Relaxed structures: Fm-3m HgF2(111) on Fd-3m Si(111)

1 cell of HgF2(111) on 1 of Si(111), with [1-10] along [10-1]; the film is strained by −2.0% and −2.0% in the plane and +3.4% along its normal. The learned potential PET-MAD placed the film on the substrate, for up to three pairs of terminations. DFT then relaxed up to 6 Å on each side of the interface, with the rest of the substrate held and the rest of the film rigid, and the same atoms of each slab alone.

The interface (14 F, 1 H, 7 Hg and 16 Si atoms), relaxed in r2SCAN+rVV10:
38
Lattice="3.8403 0 0 -1.9202 3.3258 0 0 0 64" pbc="T T F"
H 0.012 0.006 7.717
Si 0.009 0.004 9.211
Si 1.928 1.111 9.967
Si 1.929 1.112 12.316
Si 0.01 2.22 13.095
Si 0 2.217 15.442
Si 0 0 16.226
Si 0 0 18.578
Si 1.92 1.109 19.362
Si 1.92 1.109 21.713
Si 0 2.217 22.497
Si 0 2.217 24.849
Si 0 0 25.633
Si 3.835 0.001 27.981
Si 1.912 1.112 28.756
Si 1.908 1.115 31.111
Si -0.013 2.225 31.852
F -0.012 2.226 33.481
Hg 1.918 1.137 35.644
F -0.005 0.032 36.235
F 1.913 1.143 38.07
Hg -0.006 0.035 38.967
F -0.004 2.253 39.722
F -0.004 0.036 41.391
Hg -0.004 2.254 42.225
F 1.915 1.146 43.059
F -0.004 2.254 44.697
Hg 1.916 1.145 45.531
F -0.005 0.037 46.365
F 1.916 1.145 48.003
Hg -0.004 0.037 48.837
F -0.005 2.254 49.671
F -0.004 0.036 51.309
Hg -0.007 2.252 52.145
F 1.915 1.146 52.959
F -0.005 2.257 54.618
Hg 1.913 1.148 55.462
F -0.008 0.042 56.273

The strained slab of Fm-3m HgF2(111) alone (14 F and 7 Hg atoms), relaxed in r2SCAN+rVV10:
21
Lattice="3.8403 0 0 -1.9202 3.3258 0 0 0 34.56" pbc="T T F"
F -0.004 2.257 6.574
Hg 1.915 1.149 7.388
F -0.003 0.04 8.215
F 1.917 1.149 9.848
Hg -0.004 0.041 10.682
F -0.005 2.257 11.511
F -0.002 0.041 13.132
Hg -0.002 2.259 13.967
F 1.917 1.15 14.8
F -0.002 2.258 16.438
Hg 1.918 1.15 17.273
F -0.003 0.042 18.106
F 1.918 1.15 19.744
Hg -0.002 0.041 20.579
F -0.003 2.259 21.413
F -0.002 0.041 23.05
Hg -0.005 2.257 23.886
F 1.916 1.151 24.701
F -0.003 2.262 26.36
Hg 1.915 1.153 27.203
F -0.006 0.047 28.014
